Relaxed point defects in BiIn3Te2 (I4/mmm)

Each is one defect in a periodic cell, named by the atoms that it adds and removes. Nearby atoms may have rearranged, and its site needn't be the most stable one. Unless it was free, the lattice is the bulk crystal's, which may come from another functional.

One interstitial O atom (Bi12In36OTe24), relaxed in r2SCAN with the lattice free:
73
Lattice="8.824 -8.7785 0 -2.3162 -11.0841 -9.2953 -4.1916 30.9467 0" pbc="T T T"
In 4.49 -17.59 -9.291
Bi 2.229 -15.485 -9.291
In 0.129 -13.152 -9.291
In 4.361 -13.231 -9.291
Bi -2.253 -11.124 -9.291
Bi 2.275 -10.946 -9.291
In -0.165 -8.932 -9.291
In 4.576 -8.671 -9.291
Bi 2.067 -6.779 -9.291
Bi -2.176 -6.547 -9.291
In 4.233 -4.713 -9.291
In 0.12 -4.355 -9.291
Bi -2.149 -2.229 -9.291
Bi 2.322 -2.147 -9.291
In 0.021 0.01 -9.291
Bi 2.19 2.268 -9.291
Bi -2.001 2.409 -9.291
In 0.266 4.765 -9.291
Bi -2.874 6.604 -9.291
O -0.698 6.685 -9.291
Bi 2.673 6.703 -9.291
In 0.265 8.617 -9.291
In -4.315 9.201 -9.291
Bi -1.848 10.984 -9.291
In -4.137 13.125 -9.291
In 6.527 -11.074 -6.19
In 2.127 -6.665 -6.176
In 2.203 -2.186 -6.192
In -2.225 2.192 -6.206
In 2.148 2.212 -6.192
Te -0.008 4.473 -6.159
In -2.278 6.616 -6.217
In 2.259 6.64 -6.213
In -2.134 11.043 -6.198
In 2.252 11.048 -6.196
In -2.17 15.419 -6.204
In 2.321 15.549 -6.187
In -2.11 19.922 -6.198
Te 4.392 -8.822 -6.123
Te 4.332 -4.456 -6.098
Te -0.032 -4.427 -6.106
Te -0.047 -0.033 -6.107
Te 4.381 0.105 -6.103
Te 4.458 4.401 -6.134
Te 0.034 8.793 -6.137
Te 0.116 13.29 -6.111
Te -4.3 17.684 -6.121
Te 0.092 17.701 -6.097
Te -4.348 22.102 -6.112
Te 6.624 -6.572 -3.176
Te 2.207 -2.179 -3.166
Te 6.599 -2.162 -3.19
Te 2.16 2.24 -3.175
Te 2.284 6.657 -3.181
Te -2.116 11.041 -3.164
Te 2.269 11.051 -3.18
Te -2.176 15.407 -3.189
Te 2.35 19.877 -3.15
Te -2.127 19.968 -3.184
Te -2.05 24.264 -3.153
In 4.338 -4.444 -3.083
In -0.065 -0.036 -3.091
In 4.398 0.06 -3.089
In 4.443 4.419 -3.111
In 0.004 4.465 -3.1
In 0.019 8.788 -3.097
In 4.52 8.898 -3.095
In 0.091 13.276 -3.081
In 4.464 13.297 -3.095
Te 2.309 15.557 -3.128
In 0.038 17.7 -3.07
In 0.183 22.127 -3.089
In -4.248 26.502 -3.074
